Relaxed structures from a DFT study of an adlayer of BH on Ru(10-11)

They can include metastable forms and reference structures, such as a clean host or a free molecule. Learned potentials proposed many of the starting structures, and made any amorphous part.

A slab (B16H16Ru56), relaxed in rev-vdW-DF2 with the first 28 atoms held:
88
Lattice="9.7555 0 0 -4.8777 9.4871 0 0 0 22.5" pbc="T T F"
Ru 3.493 0 6
Ru 8.371 1.355 6
Ru 3.493 2.711 6
Ru -1.385 4.066 6
Ru 3.493 5.421 6
Ru -1.385 6.777 6
Ru 3.493 8.132 6
Ru 0.866 0 6.343
Ru 5.743 1.355 6.343
Ru 0.866 2.711 6.343
Ru 5.744 4.066 6.343
Ru 0.866 5.421 6.343
Ru 5.744 6.777 6.343
Ru 0.866 8.132 6.343
Ru 7.241 0 8.058
Ru 2.363 1.355 8.058
Ru 7.241 2.711 8.058
Ru 2.363 4.066 8.058
Ru -2.515 5.421 8.058
Ru 2.363 6.777 8.058
Ru -2.515 8.132 8.058
Ru 4.614 0 8.401
Ru -0.264 1.355 8.401
Ru 4.614 2.711 8.401
Ru -0.264 4.066 8.401
Ru 4.614 5.421 8.401
Ru -0.264 6.777 8.401
Ru 4.614 8.132 8.401
Ru 6.1 1.361 10.117
Ru 1.22 2.695 10.087
Ru 6.101 4.066 10.107
Ru 1.218 5.439 10.086
Ru 6.101 6.77 10.117
Ru 1.219 8.14 10.112
Ru -3.66 9.479 10.11
Ru 3.485 1.33 10.443
Ru 3.502 4.067 10.408
Ru 3.486 6.796 10.443
Ru 8.354 0.032 10.495
Ru 8.353 2.684 10.492
Ru -1.402 5.447 10.493
Ru -1.401 8.103 10.497
Ru 0.137 4.065 12.142
Ru 4.981 0.016 12.291
Ru 4.972 2.72 12.268
Ru 4.972 5.412 12.272
Ru 4.981 8.116 12.291
Ru 0.122 1.352 12.369
Ru 2.37 2.725 12.442
Ru 2.369 5.409 12.444
Ru 0.122 6.781 12.37
Ru 7.278 1.361 12.494
Ru -2.478 6.771 12.494
Ru 2.388 8.163 12.507
Ru -2.49 9.458 12.504
Ru 7.295 4.066 12.569
B 3.664 1.358 13.54
B -1.046 2.779 13.481
B -1.045 5.352 13.48
B 3.664 6.773 13.542
B 8.622 0.013 13.643
B 3.626 4.065 13.622
B -1.134 8.116 13.642
B 1.517 4.067 13.854
B 5.564 4.065 13.877
B 5.339 1.424 13.961
B 1.776 1.453 14.021
B 1.778 6.682 14.023
B 5.339 6.713 13.961
B 0.774 8.306 13.967
B -4.102 9.316 13.965
B -1.63 4.066 14.612
H 4.136 1.369 14.746
H 4.136 6.76 14.748
H 8.415 0.05 14.834
H -0.785 3.003 14.767
H 3.597 4.062 14.827
H -0.783 5.128 14.766
H -1.343 8.083 14.833
H 6.086 1.467 14.902
H 6.087 6.673 14.901
H 1.252 4.066 15.02
H 5.639 4.065 15.063
H 0.849 8.617 15.123
H -4.027 9.006 15.122
H 1.661 1.674 15.197
H 1.658 6.461 15.198
H 7.558 4.066 15.66

A slab (B16H16Ru56), relaxed in rev-vdW-DF2 with the first 28 atoms held:
88
Lattice="9.7555 0 0 -4.8777 9.4871 0 0 0 22.5" pbc="T T F"
Ru 3.493 0 6
Ru 8.371 1.355 6
Ru 3.493 2.711 6
Ru -1.385 4.066 6
Ru 3.493 5.421 6
Ru -1.385 6.777 6
Ru 3.493 8.132 6
Ru 0.866 0 6.343
Ru 5.743 1.355 6.343
Ru 0.866 2.711 6.343
Ru 5.744 4.066 6.343
Ru 0.866 5.421 6.343
Ru 5.744 6.777 6.343
Ru 0.866 8.132 6.343
Ru 7.241 0 8.058
Ru 2.363 1.355 8.058
Ru 7.241 2.711 8.058
Ru 2.363 4.066 8.058
Ru -2.515 5.421 8.058
Ru 2.363 6.777 8.058
Ru -2.515 8.132 8.058
Ru 4.614 0 8.401
Ru -0.264 1.355 8.401
Ru 4.614 2.711 8.401
Ru -0.264 4.066 8.401
Ru 4.614 5.421 8.401
Ru -0.264 6.777 8.401
Ru 4.614 8.132 8.401
Ru 6.093 1.358 10.099
Ru 1.216 2.712 10.145
Ru 6.094 4.063 10.099
Ru 1.209 5.425 10.113
Ru 6.09 6.775 10.083
Ru 1.213 8.132 10.084
Ru -3.67 9.483 10.113
Ru 3.465 6.786 10.433
Ru -1.414 8.123 10.434
Ru 8.347 0.022 10.483
Ru 3.455 1.348 10.454
Ru 8.36 2.711 10.533
Ru 3.455 4.071 10.454
Ru -1.41 5.399 10.481
Ru 0.111 9.483 12.25
Ru 4.989 2.709 12.261
Ru 4.988 5.424 12.252
Ru 0.091 6.794 12.281
Ru 4.969 8.113 12.278
Ru 0.094 1.33 12.41
Ru 0.095 4.09 12.417
Ru -2.495 6.776 12.429
Ru 2.383 8.131 12.431
Ru 7.255 1.345 12.462
Ru 7.255 4.074 12.462
Ru 2.388 5.474 12.499
Ru -2.49 9.436 12.497
Ru 2.372 2.71 12.614
B 3.733 1.31 13.517
B 3.73 4.109 13.517
B -1.192 2.709 13.594
B -1.158 5.468 13.612
B 3.764 6.791 13.624
B -1.118 8.112 13.624
B 3.723 9.437 13.609
B 5.39 1.36 13.932
B 5.388 4.063 13.933
B 5.641 6.72 13.855
B 0.76 8.192 13.853
B 0.767 5.688 13.963
B -4.109 9.222 13.96
B 0.668 2.707 14.05
B 1.955 1.223 14.162
B 1.948 4.196 14.159
H 4.231 1.319 14.72
H 8.181 2.708 14.739
H 4.229 4.098 14.721
H -1.397 5.419 14.793
H 3.63 6.803 14.825
H -1.25 8.102 14.824
H 3.484 9.485 14.791
H 6.15 1.365 14.864
H 6.146 4.063 14.866
H 5.965 6.649 15.005
H 1.086 8.264 15.003
H 0.76 5.965 15.128
H -4.117 8.945 15.126
H 0.511 2.7 15.236
H 2.1 4.176 15.35
H 2.111 1.241 15.352

A slab (B16H16Ru56), relaxed in rev-vdW-DF2 with the first 28 atoms held:
88
Lattice="9.7555 0 0 -4.8777 9.4871 0 0 0 22.5" pbc="T T F"
Ru 3.493 0 6
Ru 8.371 1.355 6
Ru 3.493 2.711 6
Ru -1.385 4.066 6
Ru 3.493 5.421 6
Ru -1.385 6.777 6
Ru 3.493 8.132 6
Ru 0.866 0 6.343
Ru 5.743 1.355 6.343
Ru 0.866 2.711 6.343
Ru 5.744 4.066 6.343
Ru 0.866 5.421 6.343
Ru 5.744 6.777 6.343
Ru 0.866 8.132 6.343
Ru 7.241 0 8.058
Ru 2.363 1.355 8.058
Ru 7.241 2.711 8.058
Ru 2.363 4.066 8.058
Ru -2.515 5.421 8.058
Ru 2.363 6.777 8.058
Ru -2.515 8.132 8.058
Ru 4.614 0 8.401
Ru -0.264 1.355 8.401
Ru 4.614 2.711 8.401
Ru -0.264 4.066 8.401
Ru 4.614 5.421 8.401
Ru -0.264 6.777 8.401
Ru 4.614 8.132 8.401
Ru 1.214 0.003 10.119
Ru 6.094 1.361 10.076
Ru 1.224 2.709 10.148
Ru 6.095 4.063 10.102
Ru 1.214 5.419 10.109
Ru 6.086 6.775 10.086
Ru 1.213 8.13 10.089
Ru 3.458 1.346 10.464
Ru -1.385 2.732 10.495
Ru 3.458 4.069 10.464
Ru -1.409 5.405 10.478
Ru 3.464 6.793 10.456
Ru -1.425 8.128 10.453
Ru 3.473 9.472 10.462
Ru 0.142 9.462 12.231
Ru 0.062 1.34 12.347
Ru 5.005 2.734 12.258
Ru 4.987 5.423 12.27
Ru 0.101 6.784 12.26
Ru 4.974 8.123 12.267
Ru 7.25 1.351 12.413
Ru 0.101 4.071 12.425
Ru -2.5 6.771 12.445
Ru 2.391 8.124 12.442
Ru 7.258 4.08 12.45
Ru 2.388 5.459 12.504
Ru -2.494 9.482 12.564
Ru 2.375 2.662 12.654
B 3.904 1.319 13.498
B 3.709 4.097 13.537
B -1.143 8.117 13.486
B -1.215 2.697 13.597
B -1.162 5.455 13.604
B 3.773 6.788 13.613
B 3.719 9.471 13.587
B 5.705 1.363 13.832
B 5.646 6.751 13.862
B -4.142 9.303 13.938
B 0.651 2.617 14.019
B 5.373 4.085 13.954
B 0.761 5.68 13.955
B 0.5 8.159 13.951
B 1.897 4.15 14.148
B 2.477 1.219 14.366
H 8.185 2.762 14.746
H 4.204 4.092 14.738
H -0.757 8.129 14.709
H 3.815 1.273 14.769
H -1.392 5.434 14.789
H 3.603 6.828 14.809
H 3.421 9.436 14.755
H 6.12 4.076 14.893
H 1.219 8.249 14.905
H 5.971 1.359 15.005
H 5.937 6.71 15.024
H 0.762 5.98 15.117
H -4.167 9.127 15.118
H 0.501 2.482 15.195
H 1.985 4.137 15.345
H 2.143 1.245 15.508

A slab (B18H18Ru56), relaxed in rev-vdW-DF2 with the first 28 atoms held:
92
Lattice="9.7555 0 0 -4.8777 9.4871 0 0 0 22.5" pbc="T T F"
Ru 3.493 0 6
Ru 8.371 1.355 6
Ru 3.493 2.711 6
Ru -1.385 4.066 6
Ru 3.493 5.421 6
Ru -1.385 6.777 6
Ru 3.493 8.132 6
Ru 0.866 0 6.343
Ru 5.743 1.355 6.343
Ru 0.866 2.711 6.343
Ru 5.744 4.066 6.343
Ru 0.866 5.421 6.343
Ru 5.744 6.777 6.343
Ru 0.866 8.132 6.343
Ru 7.241 0 8.058
Ru 2.363 1.355 8.058
Ru 7.241 2.711 8.058
Ru 2.363 4.066 8.058
Ru -2.515 5.421 8.058
Ru 2.363 6.777 8.058
Ru -2.515 8.132 8.058
Ru 4.614 0 8.401
Ru -0.264 1.355 8.401
Ru 4.614 2.711 8.401
Ru -0.264 4.066 8.401
Ru 4.614 5.421 8.401
Ru -0.264 6.777 8.401
Ru 4.614 8.132 8.401
Ru 1.207 0.003 10.081
Ru 6.104 1.364 10.081
Ru 1.222 2.71 10.107
Ru 6.098 4.066 10.095
Ru 1.214 5.411 10.141
Ru 6.085 6.777 10.062
Ru 1.223 8.134 10.134
Ru 8.341 0.007 10.447
Ru -1.392 2.749 10.449
Ru 3.498 1.32 10.47
Ru 3.451 4.066 10.455
Ru -1.419 5.412 10.482
Ru 3.463 6.766 10.451
Ru -1.403 8.147 10.477
Ru 4.996 2.703 12.241
Ru 5.016 5.415 12.23
Ru 5.003 8.145 12.223
Ru 0.111 1.379 12.25
Ru 0.053 6.784 12.252
Ru 2.386 0.012 12.421
Ru 4.985 0.001 12.401
Ru 7.268 4.026 12.441
Ru -2.525 6.808 12.416
Ru 7.267 1.384 12.461
Ru 2.419 2.661 12.498
Ru 2.418 5.446 12.635
Ru 2.391 8.108 12.624
Ru 0.105 4.074 12.843
B 8.615 0.038 13.491
B 3.773 4.018 13.514
B -1.328 5.492 13.478
B 3.852 6.78 13.535
B 3.737 1.331 13.623
B -1.21 8.143 13.557
B -1.194 2.577 13.72
B 5.638 1.584 13.934
B 5.458 4.108 13.907
B 5.513 6.776 13.895
B -4.351 9.447 13.917
B 0.86 2.359 14.002
B 6.795 0.107 14.12
B 0.861 5.958 14.056
B 0.779 7.848 14.078
B 2.021 3.897 14.168
B 2.307 6.808 14.427
H 9.091 0.014 14.694
H 4.252 4.034 14.706
H 4.433 6.79 14.709
H -1.536 8.141 14.718
H 3.553 1.276 14.816
B -0.397 4.883 14.842
H -1.474 5.649 14.805
H -3.487 6.78 14.835
H 8.343 2.431 14.894
H 6.159 4.183 14.884
H -3.634 9.327 14.872
H 5.672 1.92 15.086
H 0.875 2.06 15.163
H 0.469 8.14 15.202
H 6.93 0.099 15.312
H 0.445 5.764 15.306
H 2.053 4.021 15.36
H 2.59 6.863 15.599
H -0.543 4.193 15.802

A slab (B18H18Ru56), relaxed in rev-vdW-DF2 with the first 28 atoms held:
92
Lattice="9.7555 0 0 -4.8777 9.4871 0 0 0 22.5" pbc="T T F"
Ru 3.493 0 6
Ru 8.371 1.355 6
Ru 3.493 2.711 6
Ru -1.385 4.066 6
Ru 3.493 5.421 6
Ru -1.385 6.777 6
Ru 3.493 8.132 6
Ru 0.866 0 6.343
Ru 5.743 1.355 6.343
Ru 0.866 2.711 6.343
Ru 5.744 4.066 6.343
Ru 0.866 5.421 6.343
Ru 5.744 6.777 6.343
Ru 0.866 8.132 6.343
Ru 7.241 0 8.058
Ru 2.363 1.355 8.058
Ru 7.241 2.711 8.058
Ru 2.363 4.066 8.058
Ru -2.515 5.421 8.058
Ru 2.363 6.777 8.058
Ru -2.515 8.132 8.058
Ru 4.614 0 8.401
Ru -0.264 1.355 8.401
Ru 4.614 2.711 8.401
Ru -0.264 4.066 8.401
Ru 4.614 5.421 8.401
Ru -0.264 6.777 8.401
Ru 4.614 8.132 8.401
Ru 1.211 0.004 10.088
Ru 6.098 1.355 10.089
Ru 1.217 2.724 10.129
Ru 6.099 4.063 10.09
Ru 6.093 6.778 10.061
Ru 1.23 8.128 10.146
Ru 1.232 5.418 10.15
Ru -1.389 2.717 10.435
Ru -1.391 5.399 10.448
Ru 3.476 1.344 10.475
Ru 3.455 4.066 10.466
Ru 3.469 6.772 10.459
Ru -1.394 8.174 10.461
Ru 3.468 9.484 10.453
Ru 0.099 1.363 12.249
Ru 4.994 2.684 12.234
Ru 5.037 5.417 12.221
Ru 5.01 8.16 12.241
Ru 0.053 6.78 12.267
Ru 2.378 0.025 12.429
Ru 7.243 4.025 12.407
Ru -2.512 6.808 12.385
Ru 0.094 9.483 12.403
Ru 7.254 1.354 12.456
Ru 2.405 2.694 12.553
Ru 0.033 4.044 12.705
Ru 2.437 5.411 12.683
Ru 2.39 8.073 12.661
B 8.589 0.025 13.517
B 3.909 4.011 13.517
B -1.353 5.489 13.489
B 3.956 6.769 13.509
B 3.721 1.336 13.637
B -1.26 8.141 13.584
B -1.254 2.583 13.691
B 5.732 4.103 13.835
B 5.761 6.81 13.835
B 0.504 -0.001 13.939
B 5.647 1.591 13.936
B 0.812 5.662 13.896
B 0.851 2.405 13.982
B 0.62 8.037 13.976
B 6.762 0.076 14.129
B 2.46 3.934 14.346
B 2.557 6.766 14.419
H 9.073 0.029 14.718
H 3.581 1.265 14.835
H 3.775 3.939 14.794
B -0.395 4.783 14.799
H -1.449 5.588 14.822
H 3.874 6.717 14.79
H -1.535 8.188 14.757
H 8.317 2.438 14.867
H -3.648 9.389 14.889
H 5.941 4.185 15.016
H 5.972 6.796 15.02
H 5.686 1.938 15.082
H 0.811 2.166 15.153
H 0.498 5.708 15.168
H 0.506 7.922 15.159
H 6.86 0.074 15.326
H 2.04 4.013 15.461
H 2.242 6.823 15.572
H -0.478 4.129 15.789

A slab (B18H18Ru56), relaxed in rev-vdW-DF2 with the first 28 atoms held:
92
Lattice="9.7555 0 0 -4.8777 9.4871 0 0 0 22.5" pbc="T T F"
Ru 3.493 0 6
Ru 8.371 1.355 6
Ru 3.493 2.711 6
Ru -1.385 4.066 6
Ru 3.493 5.421 6
Ru -1.385 6.777 6
Ru 3.493 8.132 6
Ru 0.866 0 6.343
Ru 5.743 1.355 6.343
Ru 0.866 2.711 6.343
Ru 5.744 4.066 6.343
Ru 0.866 5.421 6.343
Ru 5.744 6.777 6.343
Ru 0.866 8.132 6.343
Ru 7.241 0 8.058
Ru 2.363 1.355 8.058
Ru 7.241 2.711 8.058
Ru 2.363 4.066 8.058
Ru -2.515 5.421 8.058
Ru 2.363 6.777 8.058
Ru -2.515 8.132 8.058
Ru 4.614 0 8.401
Ru -0.264 1.355 8.401
Ru 4.614 2.711 8.401
Ru -0.264 4.066 8.401
Ru 4.614 5.421 8.401
Ru -0.264 6.777 8.401
Ru 4.614 8.132 8.401
Ru 1.207 0.002 10.085
Ru 6.103 1.357 10.087
Ru 1.214 2.716 10.111
Ru 6.106 4.064 10.102
Ru 1.224 5.42 10.141
Ru 6.093 6.779 10.053
Ru 1.23 8.132 10.144
Ru 8.346 0.005 10.455
Ru 3.485 1.335 10.458
Ru -1.398 2.735 10.455
Ru 3.453 4.067 10.46
Ru -1.404 5.392 10.461
Ru 3.47 6.773 10.451
Ru -1.388 8.165 10.462
Ru 4.989 2.705 12.241
Ru 5.031 5.396 12.222
Ru 5.008 8.163 12.236
Ru 0.102 1.362 12.261
Ru 0.054 6.786 12.286
Ru 2.379 0.018 12.416
Ru 4.972 0.004 12.399
Ru 7.263 4.024 12.447
Ru -2.521 6.803 12.383
Ru 7.257 1.372 12.473
Ru 2.407 2.66 12.499
Ru 2.437 5.45 12.631
Ru 2.39 8.091 12.658
Ru 0.069 4.062 12.851
B 8.595 0.029 13.522
B 3.766 4.01 13.516
B -1.354 5.526 13.506
B 3.949 6.763 13.493
B 3.719 1.338 13.624
B -1.26 8.145 13.578
B -1.223 2.563 13.735
B 5.746 6.782 13.828
B 5.639 1.607 13.937
B 5.456 4.09 13.912
B -4.363 9.457 13.941
B 0.859 2.35 14.004
B 0.86 5.71 13.956
B 0.617 8.064 13.981
B 6.766 0.091 14.134
B 2.01 3.906 14.168
B 2.544 6.793 14.406
H 9.076 0.015 14.72
H 4.235 4.04 14.708
H 3.551 1.282 14.818
H -1.458 5.691 14.842
H 3.857 6.684 14.774
H -1.539 8.188 14.75
H 8.331 2.424 14.911
H 6.14 4.174 14.899
B -0.421 4.876 14.862
H -3.651 9.333 14.896
H 5.96 6.775 15.014
H 5.663 1.928 15.092
H 0.869 2.065 15.169
H 0.48 5.798 15.217
H 0.507 7.963 15.166
H 6.871 0.09 15.331
H 2.042 4.005 15.365
H 2.259 6.866 15.568
H -0.522 4.213 15.845

A slab (B18H18Ru56), relaxed in rev-vdW-DF2 with the first 28 atoms held:
92
Lattice="9.7555 0 0 -4.8777 9.4871 0 0 0 22.5" pbc="T T F"
Ru 3.493 0 6
Ru 8.371 1.355 6
Ru 3.493 2.711 6
Ru -1.385 4.066 6
Ru 3.493 5.421 6
Ru -1.385 6.777 6
Ru 3.493 8.132 6
Ru 0.866 0 6.343
Ru 5.743 1.355 6.343
Ru 0.866 2.711 6.343
Ru 5.744 4.066 6.343
Ru 0.866 5.421 6.343
Ru 5.744 6.777 6.343
Ru 0.866 8.132 6.343
Ru 7.241 0 8.058
Ru 2.363 1.355 8.058
Ru 7.241 2.711 8.058
Ru 2.363 4.066 8.058
Ru -2.515 5.421 8.058
Ru 2.363 6.777 8.058
Ru -2.515 8.132 8.058
Ru 4.614 0 8.401
Ru -0.264 1.355 8.401
Ru 4.614 2.711 8.401
Ru -0.264 4.066 8.401
Ru 4.614 5.421 8.401
Ru -0.264 6.777 8.401
Ru 4.614 8.132 8.401
Ru 1.232 0.01 10.147
Ru 6.086 1.356 10.059
Ru 6.098 4.066 10.087
Ru 1.229 5.417 10.112
Ru 6.107 6.779 10.089
Ru 1.212 8.125 10.085
Ru 1.222 2.728 10.185
Ru -1.394 2.718 10.432
Ru -1.391 5.405 10.45
Ru -1.418 8.139 10.448
Ru 3.458 1.366 10.464
Ru 3.459 4.067 10.465
Ru 3.49 6.797 10.474
Ru 3.491 9.452 10.464
Ru 5.013 2.706 12.23
Ru 5.009 5.44 12.226
Ru 0.114 6.784 12.228
Ru 0.135 9.458 12.239
Ru 0.043 1.37 12.307
Ru 7.24 1.336 12.366
Ru 7.237 4.044 12.402
Ru 2.388 8.122 12.422
Ru 4.97 8.144 12.383
Ru 2.446 5.438 12.536
Ru -2.505 6.796 12.468
Ru 2.383 0.065 12.67
Ru 0.032 4.082 12.687
Ru 2.389 2.72 12.759
B 3.953 1.356 13.521
B 3.914 4.107 13.523
B -1.336 5.481 13.5
B -1.154 8.116 13.515
B 8.509 0.002 13.582
B 3.735 6.809 13.62
B -1.323 2.597 13.656
B 5.758 1.319 13.826
B 5.734 4.017 13.836
B 0.919 5.653 13.861
B 5.646 6.556 13.932
B 0.526 8.111 13.925
B 0.621 0.088 13.986
B 0.655 2.494 14.041
B -2.963 8.067 14.148
B 2.482 4.198 14.376
B 2.581 1.362 14.456
H -0.68 8.113 14.712
H 3.329 9.431 14.746
H 3.916 1.342 14.796
H 8.182 2.521 14.826
H 3.79 4.256 14.8
B -0.329 4.857 14.796
H -1.39 5.647 14.825
H 3.582 6.878 14.817
H 1.228 8.143 14.901
H 6.007 1.325 15.001
H 5.936 3.951 15.018
H 0.599 5.809 15.12
H 5.677 6.21 15.079
H 0.51 0.166 15.17
H 0.544 2.41 15.219
H -2.868 8.059 15.345
H 2.066 4.177 15.496
H 2.277 1.268 15.603
H -0.406 4.228 15.8

A slab (B21H21Ru56), relaxed in rev-vdW-DF2 with the first 28 atoms held:
98
Lattice="9.7555 0 0 -4.8777 9.4871 0 0 0 22.5" pbc="T T F"
Ru 3.493 0 6
Ru 8.371 1.355 6
Ru 3.493 2.711 6
Ru -1.385 4.066 6
Ru 3.493 5.421 6
Ru -1.385 6.777 6
Ru 3.493 8.132 6
Ru 0.866 0 6.343
Ru 5.743 1.355 6.343
Ru 0.866 2.711 6.343
Ru 5.744 4.066 6.343
Ru 0.866 5.421 6.343
Ru 5.744 6.777 6.343
Ru 0.866 8.132 6.343
Ru 7.241 0 8.058
Ru 2.363 1.355 8.058
Ru 7.241 2.711 8.058
Ru 2.363 4.066 8.058
Ru -2.515 5.421 8.058
Ru 2.363 6.777 8.058
Ru -2.515 8.132 8.058
Ru 4.614 0 8.401
Ru -0.264 1.355 8.401
Ru 4.614 2.711 8.401
Ru -0.264 4.066 8.401
Ru 4.614 5.421 8.401
Ru -0.264 6.777 8.401
Ru 4.614 8.132 8.401
Ru 1.242 0.013 10.092
Ru 6.129 1.374 10.117
Ru 1.245 2.709 10.135
Ru 6.113 4.06 10.133
Ru 1.249 5.422 10.123
Ru 6.13 6.77 10.102
Ru 1.239 8.127 10.087
Ru 8.367 0.002 10.445
Ru 3.488 6.765 10.444
Ru -1.39 8.12 10.443
Ru 3.493 1.371 10.454
Ru -1.391 2.715 10.462
Ru 3.487 4.053 10.467
Ru -1.387 5.397 10.458
Ru 5.011 0.004 12.089
Ru 0.137 6.792 12.147
Ru 5.035 8.128 12.089
Ru 0.105 1.35 12.182
Ru 0.123 4.056 12.2
Ru 5.015 5.449 12.174
Ru 4.991 2.693 12.257
Ru 7.278 4.057 12.621
Ru -2.456 9.482 12.648
Ru 7.3 1.372 12.732
Ru 2.367 2.669 12.697
Ru 2.43 5.443 12.68
Ru -2.419 6.774 12.686
Ru 2.439 8.114 12.661
B 3.897 4.09 13.398
B -0.923 5.42 13.42
B 3.921 9.421 13.447
B 3.873 1.293 13.473
B 3.924 6.838 13.459
B -0.973 8.19 13.451
B -0.947 2.718 13.578
B 1.323 9.452 13.768
B 1.223 1.29 13.95
B 6.189 5.475 13.895
B 1.235 6.787 13.906
B -3.563 8.114 13.862
B 6.205 2.743 14.02
B 1.353 4.102 13.961
B 3.336 8.126 14.616
B -1.597 9.463 14.625
H 4 4.016 14.703
H -0.833 5.32 14.723
B -2.044 5.881 14.724
H 4.156 7.053 14.745
H -0.758 8.388 14.746
H 4.151 9.2 14.737
H 4.082 1.067 14.765
H -0.841 2.752 14.771
B 2.847 4.671 14.756
B 6.773 1.24 14.854
B 6.709 4.278 14.919
H 5.967 0.15 15.046
H 5.547 4.841 15.019
H -3.796 8.098 15.035
H 0.866 1.065 15.069
B 1.983 3.12 15.056
H 0.731 3.47 15.054
H 0.986 6.779 15.081
H 5.836 2.099 15.177
H 3.051 5.414 15.682
H -1.947 6.54 15.723
H 2.816 8.118 15.695
H -2.104 9.45 15.709
H 7.516 1.178 15.787
H 7.153 4.029 16.003
H 2.288 2.612 16.086

A slab (B21H21Ru56), relaxed in rev-vdW-DF2 with the first 28 atoms held:
98
Lattice="9.7555 0 0 -4.8777 9.4871 0 0 0 22.5" pbc="T T F"
Ru 3.493 0 6
Ru 8.371 1.355 6
Ru 3.493 2.711 6
Ru -1.385 4.066 6
Ru 3.493 5.421 6
Ru -1.385 6.777 6
Ru 3.493 8.132 6
Ru 0.866 0 6.343
Ru 5.743 1.355 6.343
Ru 0.866 2.711 6.343
Ru 5.744 4.066 6.343
Ru 0.866 5.421 6.343
Ru 5.744 6.777 6.343
Ru 0.866 8.132 6.343
Ru 7.241 0 8.058
Ru 2.363 1.355 8.058
Ru 7.241 2.711 8.058
Ru 2.363 4.066 8.058
Ru -2.515 5.421 8.058
Ru 2.363 6.777 8.058
Ru -2.515 8.132 8.058
Ru 4.614 0 8.401
Ru -0.264 1.355 8.401
Ru 4.614 2.711 8.401
Ru -0.264 4.066 8.401
Ru 4.614 5.421 8.401
Ru -0.264 6.777 8.401
Ru 4.614 8.132 8.401
Ru 1.24 0.009 10.11
Ru 6.127 1.361 10.116
Ru 1.234 2.707 10.122
Ru 6.113 4.07 10.123
Ru 1.249 5.415 10.116
Ru 6.117 6.768 10.112
Ru 1.243 8.131 10.088
Ru 3.493 1.379 10.45
Ru -1.398 8.128 10.44
Ru 8.362 2.708 10.464
Ru 3.483 4.06 10.464
Ru -1.386 5.394 10.451
Ru 3.488 6.772 10.456
Ru 3.489 9.484 10.455
Ru 0.12 6.79 12.103
Ru 5.041 8.132 12.118
Ru 0.121 9.474 12.102
Ru 0.105 1.351 12.205
Ru 5.006 2.723 12.2
Ru 0.127 4.055 12.2
Ru 4.983 5.427 12.206
Ru 2.396 2.717 12.597
Ru 7.272 4.062 12.597
Ru 7.288 1.364 12.745
Ru 2.409 5.414 12.745
Ru -2.436 6.79 12.67
Ru 2.447 8.133 12.702
Ru -2.435 9.477 12.67
B 3.927 1.332 13.375
B -0.951 5.445 13.376
B 3.94 6.83 13.485
B 3.94 9.434 13.485
B -0.974 2.766 13.576
B 3.905 4.01 13.576
B -0.912 8.131 13.567
B 1.257 6.807 13.792
B 1.257 9.46 13.792
B 1.303 1.306 13.898
B 6.181 5.474 13.9
B -3.501 8.135 13.901
B 6.201 2.759 13.985
B 1.323 4.019 13.986
B 3.355 8.133 14.645
B 2.82 0.901 14.712
H 4.016 1.461 14.68
H -0.863 5.318 14.68
B -2.058 5.88 14.712
H -0.697 8.132 14.75
H -0.877 2.821 14.772
H 4.001 3.955 14.772
H 4.169 7.05 14.779
H 4.17 9.215 14.779
B 6.712 1.256 14.859
B 1.851 2.492 14.903
B 6.729 4.287 14.903
B 1.834 5.523 14.86
H 0.665 1.97 14.986
H 5.543 4.807 14.986
H 5.863 0.198 15.058
H 0.986 6.582 15.059
H -3.73 8.135 15.076
H 5.8 2.151 15.156
H 0.92 4.63 15.156
H 2.912 0.25 15.716
H -1.965 6.529 15.717
H 2.818 8.133 15.718
H 7.445 1.196 15.803
H 2.568 5.583 15.802
H 2.278 2.776 15.984
H 7.155 4.003 15.984

A slab (B21H21Ru56), relaxed in rev-vdW-DF2 with the first 28 atoms held:
98
Lattice="9.7555 0 0 -4.8777 9.4871 0 0 0 22.5" pbc="T T F"
Ru 3.493 0 6
Ru 8.371 1.355 6
Ru 3.493 2.711 6
Ru -1.385 4.066 6
Ru 3.493 5.421 6
Ru -1.385 6.777 6
Ru 3.493 8.132 6
Ru 0.866 0 6.343
Ru 5.743 1.355 6.343
Ru 0.866 2.711 6.343
Ru 5.744 4.066 6.343
Ru 0.866 5.421 6.343
Ru 5.744 6.777 6.343
Ru 0.866 8.132 6.343
Ru 7.241 0 8.058
Ru 2.363 1.355 8.058
Ru 7.241 2.711 8.058
Ru 2.363 4.066 8.058
Ru -2.515 5.421 8.058
Ru 2.363 6.777 8.058
Ru -2.515 8.132 8.058
Ru 4.614 0 8.401
Ru -0.264 1.355 8.401
Ru 4.614 2.711 8.401
Ru -0.264 4.066 8.401
Ru 4.614 5.421 8.401
Ru -0.264 6.777 8.401
Ru 4.614 8.132 8.401
Ru 1.248 0.019 10.099
Ru 6.118 1.376 10.13
Ru 1.244 2.7 10.124
Ru 6.111 4.05 10.138
Ru 1.252 5.422 10.105
Ru 6.126 6.772 10.098
Ru 1.243 8.131 10.091
Ru -1.392 5.396 10.445
Ru 3.491 6.772 10.433
Ru -1.395 8.128 10.44
Ru 8.364 0.008 10.452
Ru 3.497 1.375 10.462
Ru 8.357 2.699 10.461
Ru 3.492 4.05 10.469
Ru 5.011 0.002 12.1
Ru 0.117 4.043 12.141
Ru 0.109 6.793 12.124
Ru 5.028 8.132 12.086
Ru 0.122 1.352 12.204
Ru 5.01 5.46 12.169
Ru 5.002 2.673 12.327
Ru 7.285 4.044 12.64
Ru 2.395 5.455 12.679
Ru -2.439 6.767 12.665
Ru 2.443 8.129 12.701
Ru -2.464 9.476 12.672
Ru 7.33 1.382 12.777
Ru 2.415 2.682 12.756
B 3.868 4.171 13.356
B -0.945 5.411 13.367
B 3.944 6.841 13.447
B -0.981 8.146 13.42
B 3.951 9.421 13.473
B 3.875 1.187 13.557
B -0.866 2.748 13.613
B 1.296 4.054 13.826
B 1.259 6.781 13.813
B 1.322 9.481 13.789
B 6.194 5.474 13.889
B -3.578 8.105 13.863
B 1.233 1.371 13.967
B 6.283 2.749 14.104
B 3.916 2.862 14.394
H 4.023 4.175 14.631
B 3.361 8.113 14.632
H -0.845 5.299 14.67
B -2.035 5.886 14.7
H 4.167 7.017 14.741
H -0.751 8.292 14.72
B -1.614 9.327 14.651
H 4.138 0.807 14.814
H -0.725 2.822 14.806
B 1.895 5.429 14.797
H 4.181 9.182 14.766
B 6.857 1.223 14.891
B 6.725 4.308 14.952
H 5.56 4.869 15.041
H -3.815 8.061 15.033
H 5.998 0.162 15.075
H 1.073 4.377 15.101
H 1.02 6.483 15.076
H 1.053 1.308 15.151
H 6.003 2.109 15.294
H 3.903 2.632 15.575
H 2.632 5.458 15.742
H -1.904 6.556 15.691
H 2.841 8.085 15.714
H -2.115 9.29 15.737
H 7.623 1.099 15.801
H 7.17 4.102 16.045
